Relaxed surfaces of CsSc6Te8 (Pmma)

Miller indices refer to the conventional cell with roughly a = 32.1 Å, b = 4.2 Å, c = 7.2 Å. A slab's termination, or an adsorbate's site, needn't be the most stable one. Unless it was free, the lattice is the bulk crystal's, which may come from another functional.

A (100) slab (4 Cs, 24 Sc and 32 Te atoms), relaxed in r2SCAN:
60
Lattice="7.1915 0 0 0 8.399 0 0 0 48.529" pbc="T T F"
Cs 4.732 0 8.535
Te 7.162 4.199 11.116
Te 0.022 0 11.154
Te 3.553 2.134 11.167
Te 3.553 6.265 11.167
Sc 5.989 2.122 12.709
Sc 2.331 4.199 12.746
Sc 5.989 6.277 12.709
Sc 2.409 0 12.75
Te 4.803 0 14.516
Te 1.186 2.093 14.525
Te 4.779 4.199 14.519
Te 1.186 6.306 14.525
Sc 0 0 16.234
Sc 3.594 2.096 16.226
Sc 0.004 4.199 16.222
Sc 3.594 6.303 16.226
Te 2.404 0 17.939
Te 6.001 2.102 17.929
Te 2.404 4.199 17.936
Te 6.001 6.297 17.929
Sc 4.823 0 19.712
Sc 1.2 2.101 19.742
Sc 4.822 4.199 19.712
Sc 1.2 6.298 19.742
Te 0.006 0 21.314
Te 3.633 2.1 21.292
Te 0.006 4.199 21.315
Te 3.633 6.299 21.292
Cs 2.473 0 24.264
Cs 2.473 4.199 24.265
Te 0.006 0 27.214
Te 3.633 2.1 27.237
Te 0.006 4.199 27.215
Te 3.633 6.299 27.237
Sc 4.822 0 28.817
Sc 1.2 2.098 28.787
Sc 4.823 4.199 28.817
Sc 1.2 6.301 28.787
Te 2.404 0 30.593
Te 6.001 2.097 30.6
Te 2.404 4.199 30.59
Te 6.001 6.302 30.6
Sc 0.004 0 32.307
Sc 3.594 2.103 32.303
Sc 0 4.199 32.295
Sc 3.594 6.296 32.303
Te 4.779 0 34.01
Te 1.186 2.107 34.004
Te 4.803 4.199 34.013
Te 1.186 6.292 34.004
Sc 2.331 0 35.783
Sc 5.989 2.077 35.82
Sc 2.409 4.199 35.779
Sc 5.989 6.322 35.82
Te 7.162 0 37.413
Te 3.553 2.065 37.362
Te 0.022 4.199 37.375
Te 3.553 6.334 37.362
Cs 4.732 4.199 39.994

A (100) slab with Sc2Te4 beyond the crystal's formula (2 Cs, 14 Sc and 20 Te atoms), relaxed in r2SCAN:
36
Lattice="4.1995 0 0 0 7.1915 0 0 0 51.9476" pbc="T T F"
Te 2.1 5.979 8.149
Te 0 2.384 8.154
Sc 2.1 3.575 9.658
Sc 0 7.165 9.656
Te 2.1 1.173 11.56
Te 0 4.773 11.568
Sc 0 2.36 13.379
Sc 2.1 5.98 13.405
Te 2.1 3.547 14.955
Te 0 7.174 14.973
Cs 0 4.716 17.936
Te 2.1 3.557 20.908
Te 0 7.185 20.885
Sc 0 2.369 22.489
Sc 2.1 5.992 22.458
Te 2.1 1.189 24.271
Te 0 4.788 24.263
Sc 0 0 25.974
Sc 2.1 3.596 25.974
Te 0 2.403 27.684
Te 2.1 6.003 27.676
Sc 2.1 1.2 29.489
Sc 0 4.822 29.458
Te 2.1 3.634 31.04
Te 0 0.006 31.063
Cs 0 2.475 34.012
Te 0 0.018 36.974
Te 2.1 3.645 36.993
Sc 2.1 1.212 38.543
Sc 0 4.831 38.568
Te 0 2.418 40.379
Te 2.1 6.018 40.388
Sc 0 0.026 42.292
Sc 2.1 3.617 42.29
Te 2.1 1.213 43.799
Te 0 4.808 43.794

A (100) slab with Cs beyond the crystal's formula (3 Cs, 12 Sc and 16 Te atoms), relaxed in r2SCAN:
31
Lattice="4.1995 0 0 0 7.1915 0 0 0 48.529" pbc="T T F"
Cs 0 4.709 8.516
Te 0 0.017 11.12
Te 2.1 3.538 11.18
Sc 2.1 6.004 12.728
Sc 0 2.36 12.797
Te 2.1 1.183 14.525
Te 0 4.796 14.503
Sc 0 0.001 16.204
Sc 2.1 3.596 16.198
Te 0 2.406 17.923
Te 2.1 6 17.917
Sc 2.1 1.203 19.73
Sc 0 4.819 19.708
Te 0 0.008 21.302
Te 2.1 3.632 21.288
Cs 0 2.468 24.265
Te 0 0.008 27.227
Te 2.1 3.632 27.242
Sc 2.1 1.203 28.799
Sc 0 4.819 28.821
Te 0 2.406 30.606
Te 2.1 6 30.612
Sc 0 0.001 32.325
Sc 2.1 3.596 32.331
Te 2.1 1.183 34.004
Te 0 4.796 34.026
Sc 0 2.36 35.732
Sc 2.1 6.004 35.801
Te 2.1 3.538 37.349
Te 0 0.017 37.409
Cs 0 4.709 40.013
